Relaxed structures from a DFT study of the asymmetric 43.2° grain boundary (5 -8 4)/(-10 -2 1) (Σ35) in L12 Al3Lu

They can include metastable forms and reference structures, such as a clean host or a free molecule. Learned potentials proposed many of the starting structures, and made any amorphous part.

A form of the boundary (231 Al and 77 Lu atoms), relaxed in r2SCAN:
308
Lattice="9.3019 0 -0.0035 0 19.0631 -0.0144 2.3221 1.7893 32.0884" pbc="T T T"
Al 0 0 0
Al 4.651 9.532 0
Al 1.872 2.257 0.23
Lu 6.499 11.808 0.215
Al 3.738 4.537 0.448
Al 8.355 14.073 0.409
Al 5.585 6.801 0.584
Lu 0.911 16.346 0.603
Al 7.442 9.082 0.794
Al 2.794 18.598 0.84
Lu 4.646 1.818 1.054
Al 9.286 11.338 1.052
Al 6.508 4.071 1.183
Lu 8.39 6.332 1.336
Al 1.845 13.639 1.297
Al 3.686 15.891 1.429
Al 0.927 8.644 1.57
Al 5.594 18.179 1.588
Al 7.442 1.382 1.858
Lu 2.777 10.898 1.853
Al 4.593 13.171 2.02
Al 9.369 3.626 2.057
Al 1.907 5.831 2.242
Lu 6.498 15.426 2.166
Al 3.719 8.172 2.449
Al 8.36 17.722 2.407
Lu 0.93 0.901 2.677
Al 5.567 10.462 2.683
Al 7.467 12.68 2.844
Al 2.79 3.204 2.95
Lu 4.73 5.473 3.116
Al 6.458 7.781 3.052
Al 9.303 14.972 3.07
Al 1.814 17.248 3.283
Al 3.692 0.503 3.538
Lu 8.352 9.911 3.525
Al 5.581 2.73 3.705
Al 7.499 4.785 3.677
Al 0.885 12.28 3.72
Al 9.527 7.248 3.816
Al 4.581 16.912 3.866
Lu 2.804 14.58 4.086
Al 1.888 9.533 4.278
Lu 6.481 19.086 4.306
Al 8.356 2.256 4.479
Al 5.56 13.841 4.461
Al 3.652 11.775 4.552
Al 7.501 16.396 4.685
Al 2.769 6.806 4.819
Lu 0.827 4.566 4.994
Lu 4.685 9.028 5.144
Al 9.265 18.579 5.146
Al 6.446 11.366 5.296
Al 1.795 1.739 5.391
Al 7.48 6.829 5.406
Al 3.757 4.086 5.491
Lu 8.207 13.705 5.546
Al 0.722 15.96 5.68
Lu 2.78 18.022 5.988
Al 4.487 1.585 6.148
Al 9.328 10.898 6.128
Al 5.361 15.783 6.225
Lu 6.666 3.839 6.324
Al 5.036 6.377 6.325
Lu 0.801 8.06 6.498
Al 1.653 13.002 6.509
Al 7.426 9.119 6.809
Al 7.554 1.048 6.859
Al 2.592 10.436 7.03
Lu 4.546 12.976 7.125
Al 5.443 18.429 7.053
Al 2.782 15.271 7.316
Al 2.394 5.716 7.388
Lu 7.973 17.146 7.478
Al 2.518 3.024 7.634
Al 5.264 10.317 7.683
Al 7.51 11.91 7.773
Al 0.673 19.464 7.882
Al 9.241 3.992 7.98
Al 9.387 14.602 8.196
Al 6.758 14.385 8.334
Lu 7.588 6.488 8.464
Al 5.551 2.219 8.556
Al 4.797 5.098 8.554
Al 4.899 16.426 8.721
Lu 3.848 8.067 8.848
Al 1.423 16.983 8.894
Lu 3.337 19.496 8.999
Al 1.087 7.128 9.198
Lu 9.493 9.988 9.236
Al 7.974 1.779 9.42
Al 6.294 18.676 9.525
Al 6.662 9.044 9.554
Al 3.078 10.899 9.729
Al 1.167 2.393 9.864
Lu 5.842 11.853 10.057
Lu 2.184 13.719 10.118
Al 3.772 3.237 10.167
Al 6.766 4.125 10.157
Al 8.641 12.773 10.179
Al 9.519 4.977 10.5
Al 4.971 14.531 10.645
Al 2.954 5.825 10.668
Lu 7.752 15.626 10.716
Al 5.719 6.748 10.82
Al 8.552 7.714 11.12
Al 2.078 8.635 11.273
Lu 3.951 17.234 11.286
Lu 9.473 18.951 11.268
Al 1.238 16.212 11.379
Al 4.806 9.504 11.533
Lu 5.797 1.716 11.729
Al 7.72 10.446 11.742
Al 1.18 11.359 11.832
Al 2.962 0.842 11.922
Al 6.714 18.015 11.934
Al 8.595 2.679 12.112
Al 3.917 12.257 12.157
Lu 2.043 3.612 12.415
Al 6.815 13.207 12.397
Al 4.853 4.482 12.503
Al 9.552 14.011 12.569
Lu 7.618 5.422 12.719
Al 3.081 14.91 12.834
Al 1.129 6.345 12.926
Lu 3.93 7.227 13.149
Al 5.81 15.789 13.066
Al 6.721 8.163 13.347
Al 8.659 16.775 13.289
Al 2.067 17.711 13.479
Lu 9.532 9.077 13.568
Al 4.802 18.636 13.695
Al 3.018 9.97 13.769
Al 7.722 19.565 13.806
Al 1.117 1.292 13.948
Lu 5.811 10.893 13.99
Al 3.968 2.241 14.163
Al 8.607 11.781 14.232
Al 6.697 3.131 14.315
Lu 2.1 12.671 14.431
Al 9.485 4.061 14.565
Al 4.89 13.577 14.706
Al 3.001 4.978 14.784
Lu 7.69 14.491 14.88
Al 5.789 5.884 14.966
Al 1.186 15.403 15.063
Al 8.577 6.796 15.178
Lu 3.967 16.314 15.31
Al 2.063 7.695 15.397
Al 6.752 17.229 15.467
Al 4.871 8.611 15.604
Lu 9.54 18.135 15.715
Al 7.654 9.508 15.821
Al 3.015 19.031 15.882
Al 10.457 10.414 16.042
Lu 5.806 19.946 16.031
Al 8.596 1.797 16.208
Al 3.958 11.32 16.269
Lu 2.072 2.693 16.376
Al 6.741 12.217 16.486
Al 4.86 3.6 16.624
Al 9.549 13.133 16.694
Lu 7.645 4.514 16.781
Al 3.035 14.032 16.913
Al 10.426 5.426 17.028
Al 5.823 14.944 17.125
Lu 3.922 6.337 17.21
Al 8.611 15.85 17.307
Al 6.722 7.251 17.385
Al 2.127 16.767 17.526
Lu 9.512 8.157 17.66
Al 4.915 17.697 17.776
Al 3.004 9.047 17.858
Al 7.644 18.587 17.928
Lu 5.801 9.935 18.1
Al 10.495 19.536 18.142
Al 3.89 1.263 18.285
Al 8.594 10.858 18.322
Al 6.81 2.192 18.396
Lu 2.08 11.751 18.522
Al 9.545 3.117 18.611
Al 4.891 12.665 18.744
Al 2.953 4.053 18.802
Lu 7.682 13.601 18.942
Al 5.802 5.039 19.024
Al 10.483 14.483 19.165
Al 8.531 5.918 19.256
Lu 3.994 15.406 19.372
Al 2.06 6.817 19.521
Al 6.759 16.347 19.587
Al 4.797 7.621 19.694
Lu 9.569 17.216 19.676
Al 7.695 8.571 19.934
Al 3.017 18.149 19.978
Al 4.898 2.813 20.157
Al 8.65 19.987 20.169
Al 10.432 9.469 20.259
Al 3.892 10.382 20.348
Lu 5.815 19.112 20.362
Al 6.806 11.325 20.558
Al 10.374 4.616 20.711
Lu 2.139 1.877 20.823
Lu 7.661 3.594 20.805
Al 9.533 12.193 20.818
Al 3.06 13.114 20.97
Al 5.893 14.081 21.271
Lu 3.86 5.202 21.375
Al 6.641 6.297 21.446
Al 8.658 15.003 21.423
Al 2.093 15.851 21.59
Al 2.971 8.055 21.911
Al 4.845 16.703 21.934
Al 7.84 17.591 21.923
Lu 9.428 7.109 21.972
Lu 5.77 8.975 22.033
Al 10.445 18.435 22.226
Al 8.534 9.929 22.361
Al 4.95 11.784 22.536
Al 5.317 2.152 22.566
Al 3.638 19.049 22.671
Lu 2.119 10.84 22.855
Al 10.525 13.7 22.892
Lu 8.275 1.332 23.092
Al 10.188 3.845 23.196
Lu 7.764 12.761 23.243
Al 6.713 4.402 23.37
Al 6.815 15.73 23.537
Al 6.061 18.609 23.535
Lu 4.024 14.34 23.627
Al 4.854 6.443 23.757
Al 2.225 6.226 23.894
Al 2.371 16.836 24.111
Al 10.939 1.365 24.208
Al 4.101 8.919 24.318
Al 6.348 10.512 24.408
Al 9.094 17.804 24.457
Lu 3.639 3.682 24.613
Al 9.217 15.112 24.703
Al 8.83 5.558 24.774
Al 6.168 2.399 25.038
Lu 7.066 7.852 24.966
Al 9.02 10.392 25.061
Al 4.058 19.78 25.231
Al 4.186 11.709 25.281
Al 9.959 7.826 25.581
Lu 10.811 12.768 25.593
Al 6.576 14.451 25.766
Lu 4.946 16.989 25.767
Al 6.251 5.046 25.865
Al 7.125 19.244 25.942
Al 2.284 9.93 25.963
Lu 8.832 2.806 26.102
Al 10.89 4.868 26.41
Lu 3.404 7.123 26.545
Al 7.855 16.742 26.599
Al 4.132 14 26.684
Al 9.817 19.089 26.7
Al 5.166 9.462 26.794
Al 2.347 2.249 26.944
Lu 6.927 11.8 26.947
Lu 10.785 16.262 27.096
Al 8.843 14.022 27.271
Al 4.111 4.432 27.406
Al 7.96 9.053 27.539
Al 6.052 6.987 27.63
Al 3.256 18.572 27.611
Lu 5.13 1.742 27.784
Al 9.724 11.295 27.813
Lu 8.808 6.248 28.005
Al 7.031 3.916 28.225
Al 2.084 13.58 28.275
Al 10.726 8.549 28.371
Al 4.113 16.043 28.413
Al 6.031 18.098 28.386
Lu 3.259 10.917 28.565
Al 7.92 20.325 28.553
Al 9.798 3.581 28.807
Al 2.309 5.856 29.021
Al 5.154 13.047 29.039
Lu 6.882 15.355 28.974
Al 8.822 17.624 29.14
Al 4.145 8.148 29.246
Al 6.045 10.366 29.408
Lu 10.682 19.927 29.414
Al 7.893 12.656 29.641
Al 3.252 3.107 29.683
Al 9.705 14.998 29.849
Lu 5.114 5.402 29.924
Al 2.243 17.202 30.034
Al 7.019 7.657 30.071
Lu 8.834 9.93 30.237
Al 4.17 19.446 30.232
Al 6.018 2.65 30.503
Al 10.685 12.184 30.52
Al 7.926 4.937 30.661
Al 9.767 7.189 30.793
Lu 3.222 14.496 30.754
Al 5.104 16.757 30.908
Al 2.326 9.49 31.038
Lu 6.966 19.01 31.037
Al 8.817 2.23 31.25
Al 4.17 11.746 31.297
Lu 10.701 4.482 31.488
Al 6.027 14.028 31.507
Al 7.874 16.292 31.643
Al 3.256 6.755 31.682
Lu 5.113 9.02 31.875
Al 9.74 18.571 31.86

A form of the boundary (240 Al and 80 Lu atoms), relaxed in r2SCAN:
320
Lattice="9.3019 0 -0.0026 0 19.0631 0.0074 3.4119 4.8694 33.3557" pbc="T T T"
Lu 0 0 0
Al 4.651 9.532 0
Al 1.859 2.265 0.199
Al 6.513 11.801 0.197
Lu 3.721 4.531 0.392
Al 8.378 14.085 0.408
Al 5.579 6.797 0.628
Al 0.929 16.349 0.612
Lu 7.436 9.07 0.827
Al 2.796 18.618 0.81
Al 4.652 1.809 1.018
Al 9.3 11.348 0.986
Al 6.505 4.081 1.235
Lu 1.872 13.627 1.201
Al 8.353 6.34 1.424
Al 3.728 15.901 1.419
Al 0.933 8.629 1.612
Lu 5.584 18.155 1.656
Al 7.447 1.354 1.847
Al 2.802 10.897 1.821
Lu 9.295 3.631 2.043
Al 4.656 13.152 2.037
Al 1.866 5.895 2.225
Al 6.528 15.444 2.252
Lu 3.721 8.173 2.44
Al 8.378 17.701 2.455
Al 0.919 0.911 2.658
Al 5.578 10.438 2.656
Al 2.795 3.181 2.842
Lu 7.447 12.705 2.828
Al 4.651 5.443 3.069
Al 9.316 14.98 3.062
Al 6.491 7.693 3.27
Lu 1.877 17.279 3.259
Al 8.378 9.974 3.447
Al 3.725 19.526 3.463
Al 0.922 12.187 3.564
Lu 5.575 2.712 3.677
Al 2.86 14.573 3.824
Al 7.409 4.998 3.88
Lu 9.282 7.25 4.022
Al 1.844 9.512 4.23
Al 4.673 16.796 4.151
Al 6.538 19.067 4.325
Al 8.37 2.293 4.503
Lu 3.716 11.779 4.5
Al 0.922 4.55 4.686
Al 5.605 14.093 4.661
Al 2.775 6.8 4.83
Lu 7.465 16.357 4.934
Al 4.651 9.075 5.111
Al 9.322 18.621 5.158
Lu 1.88 1.84 5.275
Al 6.548 11.256 5.262
Al 8.301 13.608 5.497
Al 3.786 4.077 5.57
Al 0.936 15.922 5.657
Lu 5.507 6.41 5.814
Al 7.422 8.609 5.908
Al 1.666 13.335 5.861
Al 2.889 18.163 5.965
Al 4.651 1.296 6.123
Lu 9.341 10.903 6.092
Al 6.587 3.731 6.332
Al 8.343 5.898 6.49
Al 0.881 8.154 6.614
Lu 3.722 15.319 6.665
Al 5.64 17.678 6.815
Al 5.017 12.7 6.927
Al 2.737 10.051 6.984
Lu 7.458 20.053 6.986
Al 9.26 3.288 7.107
Lu 1.942 5.514 7.276
Al 6.632 14.893 7.416
Al 0.967 19.461 7.678
Al 2.813 2.743 7.913
Lu 5.495 9.865 7.867
Al 7.432 12.194 7.919
Al 2.704 12.646 8.074
Lu 9.488 14.379 8.124
Al 1.647 16.888 8.052
Al 5.443 2.471 8.404
Al 4.585 4.984 8.425
Al 8.314 9.117 8.458
Al 6.63 6.824 8.637
Al 3.761 7.662 8.905
Lu 3.948 19.068 8.869
Al 8.959 5.208 9.022
Al 9.795 11.271 9.004
Lu 8.042 17.48 8.991
Al 0.992 7.532 9.174
Al 5.218 16.312 9.25
Al 2.902 15.17 9.606
Al 2.931 10.526 9.789
Lu 5.131 13.119 9.775
Lu 9.948 2.227 9.988
Al 7.054 20.123 9.999
Al 1.408 18.411 10.07
Al 7.072 10.673 10.247
Al 3.655 2.829 10.433
Al 8.29 12.964 10.427
Lu 6.507 4.004 10.538
Al 1.715 13.128 10.548
Lu 2.526 5.591 10.797
Al 7.127 15.247 10.886
Al 9.874 15.867 10.896
Al 5.323 6.529 11.164
Lu 8.167 7.516 11.25
Al 3.498 17.148 11.315
Al 9.14 4.624 11.443
Al 6.206 17.951 11.44
Al 1.794 8.329 11.632
Lu 4.648 9.296 11.69
Al 8.879 18.87 11.751
Al 2.693 19.774 11.928
Lu 9.973 10.998 12.111
Al 5.38 20.591 12.145
Al 8.105 2.369 12.387
Al 3.59 11.947 12.367
Al 1.808 3.303 12.592
Al 7.294 10.006 12.648
Lu 6.438 12.835 12.665
Al 4.496 4.292 12.752
Lu 2.666 14.728 12.849
Al 9.201 13.791 12.874
Al 7.183 5.242 13.085
Al 5.445 15.597 13.191
Al 10.142 6.179 13.28
Al 3.55 6.995 13.37
Lu 8.199 16.531 13.365
Al 1.676 17.45 13.508
Al 6.288 7.793 13.646
Al 9.261 8.73 13.846
Lu 4.477 18.313 13.83
Al 2.657 9.712 13.983
Al 7.232 19.238 14.053
Lu 10.048 20.147 14.193
Al 5.32 10.634 14.297
Al 3.558 21.038 14.447
Al 8.295 11.588 14.527
Al 1.739 12.426 14.578
Lu 6.328 2.911 14.66
Al 9.143 3.822 14.816
Al 4.485 13.354 14.806
Al 7.298 14.262 15.041
Lu 2.654 4.706 15.056
Al 10.101 15.166 15.191
Al 5.409 5.611 15.326
Al 3.551 16.046 15.404
Lu 8.215 6.528 15.504
Al 6.345 16.943 15.621
Al 1.714 7.421 15.72
Al 9.139 17.883 15.825
Lu 4.468 8.332 15.897
Al 2.611 18.786 16.038
Al 7.283 9.254 16.063
Lu 10.096 10.149 16.295
Al 5.403 19.693 16.259
Al 3.546 11.062 16.474
Al 8.222 20.61 16.456
Al 11.003 2.441 16.675
Lu 6.352 11.973 16.677
Al 4.492 3.323 16.905
Al 9.168 12.87 16.886
Al 7.31 4.239 17.102
Lu 2.618 13.784 17.066
Al 10.103 5.147 17.323
Al 5.431 14.679 17.297
Al 3.574 6.05 17.535
Lu 8.246 15.6 17.463
Al 10.999 16.512 17.64
Al 6.369 6.989 17.739
Lu 4.498 17.405 17.857
Al 9.162 7.887 17.957
Al 7.305 18.322 18.034
Al 2.613 8.766 18.17
Al 5.416 9.67 18.319
Lu 10.06 19.227 18.305
Al 3.571 20.11 18.544
Al 8.229 10.578 18.555
Lu 6.386 21.021 18.7
Al 10.975 11.507 18.782
Al 4.419 12.345 18.833
Al 9.156 2.894 18.913
Al 7.394 13.299 19.063
Lu 2.666 3.786 19.168
Al 5.481 4.694 19.307
Al 10.057 14.221 19.377
Lu 8.237 5.619 19.531
Al 3.452 15.202 19.514
Al 6.426 16.139 19.715
Al 11.037 6.482 19.852
Lu 4.515 7.401 19.996
Al 9.164 16.937 19.991
Al 2.572 17.754 20.08
Al 7.269 8.336 20.17
Al 5.53 18.691 20.275
Lu 10.048 9.204 20.511
Al 3.513 10.142 20.487
Al 8.218 19.64 20.609
Lu 6.276 11.097 20.695
Al 5.42 13.927 20.713
Al 10.906 20.63 20.769
Al 9.124 11.986 20.993
Al 4.609 21.564 20.973
Al 7.334 3.341 21.216
Lu 2.741 12.935 21.249
Al 10.021 4.159 21.433
Al 3.835 5.063 21.61
Lu 8.065 14.636 21.67
Al 10.92 15.604 21.729
Al 6.508 5.982 21.92
Al 3.573 19.308 21.918
Al 9.216 6.785 22.046
Lu 4.547 16.417 22.111
Al 7.391 17.403 22.196
Al 2.84 8.065 22.465
Al 5.587 8.685 22.474
Lu 10.188 18.342 22.563
Al 10.999 10.805 22.813
Lu 6.207 19.929 22.823
Al 4.423 10.968 22.934
Al 9.059 21.104 22.927
Al 5.642 13.26 23.114
Al 11.306 5.521 23.291
Al 5.659 3.809 23.361
Lu 2.766 21.705 23.372
Lu 7.583 10.814 23.585
Al 9.783 13.407 23.571
Al 9.812 8.763 23.754
Al 7.496 7.62 24.11
Al 11.722 16.401 24.186
Al 3.755 18.725 24.339
Lu 4.672 6.453 24.369
Al 2.919 12.661 24.356
Lu 8.765 4.865 24.492
Al 8.953 16.27 24.456
Al 6.084 17.109 24.724
Al 4.4 14.815 24.903
Al 8.129 18.949 24.936
Al 7.271 21.462 24.956
Lu 3.226 9.554 25.236
Al 11.067 7.044 25.308
Al 10.01 11.287 25.286
Al 5.282 11.738 25.442
Al 9.901 21.189 25.448
Lu 7.219 14.068 25.494
Al 11.747 4.472 25.683
Al 6.081 9.04 25.945
Lu 10.771 18.419 26.085
Al 3.454 20.644 26.253
Lu 5.255 3.879 26.375
Al 7.697 11.232 26.433
Al 9.977 13.881 26.377
Al 7.073 6.254 26.545
Lu 8.992 8.614 26.696
Al 11.833 15.778 26.746
Al 4.37 18.035 26.87
Al 6.127 20.202 27.028
Al 8.063 22.637 27.237
Lu 3.372 13.03 27.268
Al 9.825 5.77 27.395
Al 11.047 10.598 27.5
Al 5.291 15.323 27.452
Lu 7.206 17.523 27.546
Al 11.778 8.011 27.703
Al 8.928 19.856 27.791
Al 4.413 10.325 27.864
Al 6.166 12.677 28.098
Lu 10.834 22.092 28.085
Al 3.392 5.311 28.202
Al 8.063 14.857 28.249
Lu 5.248 7.576 28.426
Al 9.938 17.132 28.531
Al 7.109 9.84 28.699
Al 11.792 19.383 28.675
Lu 8.997 12.153 28.86
Al 4.343 21.639 28.858
Al 6.176 4.866 29.036
Al 10.87 14.42 29.13
Al 8.041 7.136 29.209
Lu 3.432 16.683 29.338
Al 9.854 9.359 29.536
Al 5.305 18.935 29.48
Lu 7.138 21.221 29.683
Al 11.792 11.746 29.796
Al 8.989 4.407 29.898
Al 4.336 13.959 29.913
Lu 10.837 6.654 30.101
Al 6.223 16.24 30.091
Al 3.398 8.952 30.298
Al 8.063 18.489 30.291
Lu 5.267 11.228 30.533
Al 9.919 20.751 30.518
Al 7.135 13.495 30.705
Al 11.795 23.022 30.703
Al 4.336 6.231 30.906
Lu 8.993 15.759 30.92
Al 6.186 8.488 31.108
Al 10.847 18.037 31.136
Al 8.058 10.78 31.324
Lu 3.419 20.302 31.317
Al 9.912 13.035 31.539
Al 5.266 22.579 31.513
Lu 7.13 5.777 31.705
Al 11.781 15.303 31.749
Al 8.985 8.031 31.942
Al 4.361 17.593 31.936
Al 6.209 19.851 32.126
Lu 10.842 10.306 32.16
Al 8.061 22.123 32.343
Al 3.414 12.585 32.374
Lu 5.278 14.863 32.534
Al 9.917 5.314 32.551
Al 11.785 7.584 32.748
Al 7.134 17.136 32.732
Al 4.336 9.848 32.952
Lu 8.993 19.402 32.969
Al 6.201 12.132 33.164
Al 10.855 21.668 33.162
